Relaxed structures from a DFT study of the gas-phase reaction Ru(EtCp)2 + Si(OH)(NH2)3 → Ru(OSi(NH2)3)(EtCp) + EtCpH; second reactant: a molecular model of a silanol on nitride, surface modeled: silicon nitride, EtCpH: 1-ethylcyclopentadiene

They can include metastable forms and fragments. Learned potentials proposed many of the starting structures.

A free molecule (7 C, 15 H, 3 N, 1 O, 1 Ru and 1 Si atoms, singlet), relaxed in ωB97X-D3(BJ):
28
pbc="F F F"
Ru 0.222 -0.635 0.52
C 1.196 0.647 -2.765
H 2.278 0.443 -2.785
H 0.986 1.288 -1.894
H 0.947 1.199 -3.685
C 0.39 -0.648 -2.674
H -0.688 -0.425 -2.748
H 0.626 -1.31 -3.527
C 0.617 -1.409 -1.397
C 1.811 -1.454 -0.618
H 2.742 -0.932 -0.835
C 1.552 -2.272 0.544
H 2.262 -2.48 1.345
C 0.221 -2.782 0.456
H -0.266 -3.435 1.179
C -0.371 -2.225 -0.719
H -1.388 -2.4 -1.071
N -1.198 0.011 2.066
H -0.861 -0.237 2.989
H -2.147 -0.33 1.98
Si -0.863 1.71 1.574
N -0.348 2.713 2.849
H -0.965 3.204 3.473
H 0.625 2.931 2.981
N -2.379 2.319 1.038
H -2.878 1.816 0.317
H -2.442 3.312 0.865
O 0.32 1.38 0.542

The reactants' complex (14 C, 25 H, 3 N, 1 O, 1 Ru and 1 Si atoms, singlet), relaxed in ωB97X-D3(BJ):
45
pbc="F F F"
Ru 0.206 -0.808 -0.921
C -0.479 -4.23 0.511
H -0.801 -5.279 0.411
H -0.356 -4.023 1.586
H -1.285 -3.579 0.137
C 0.816 -3.979 -0.258
H 0.687 -4.266 -1.315
H 1.615 -4.629 0.142
C 1.29 -2.551 -0.209
C 2.052 -1.885 -1.225
H 2.351 -2.322 -2.178
C 2.354 -0.559 -0.775
H 2.926 0.188 -1.324
C 1.778 -0.397 0.524
H 1.828 0.495 1.147
C 1.126 -1.625 0.873
H 0.606 -1.815 1.811
C 0.644 2.829 -1.729
H 1.158 3.682 -2.2
H 1.373 2.274 -1.118
H -0.125 3.233 -1.051
C 0.027 1.909 -2.781
H 0.807 1.554 -3.475
H -0.694 2.48 -3.393
C -0.676 0.712 -2.199
C -0.805 -0.578 -2.814
H -0.374 -0.867 -3.772
C -1.594 -1.414 -1.959
H -1.871 -2.449 -2.154
C -1.958 -0.643 -0.81
H -2.568 -0.983 0.026
C -1.398 0.669 -0.961
H -1.52 1.5 -0.267
N -1.783 2.932 1.709
H -1.757 3.94 1.695
H -2.737 2.6 1.725
Si -0.602 2.085 2.643
N -0.631 2.138 4.354
H -0.646 3.011 4.855
H -1.08 1.396 4.866
N 0.862 2.825 2.161
H 1.039 3.072 1.201
H 1.704 2.709 2.7
O -0.841 0.482 2.356
H -0.671 0.168 1.455
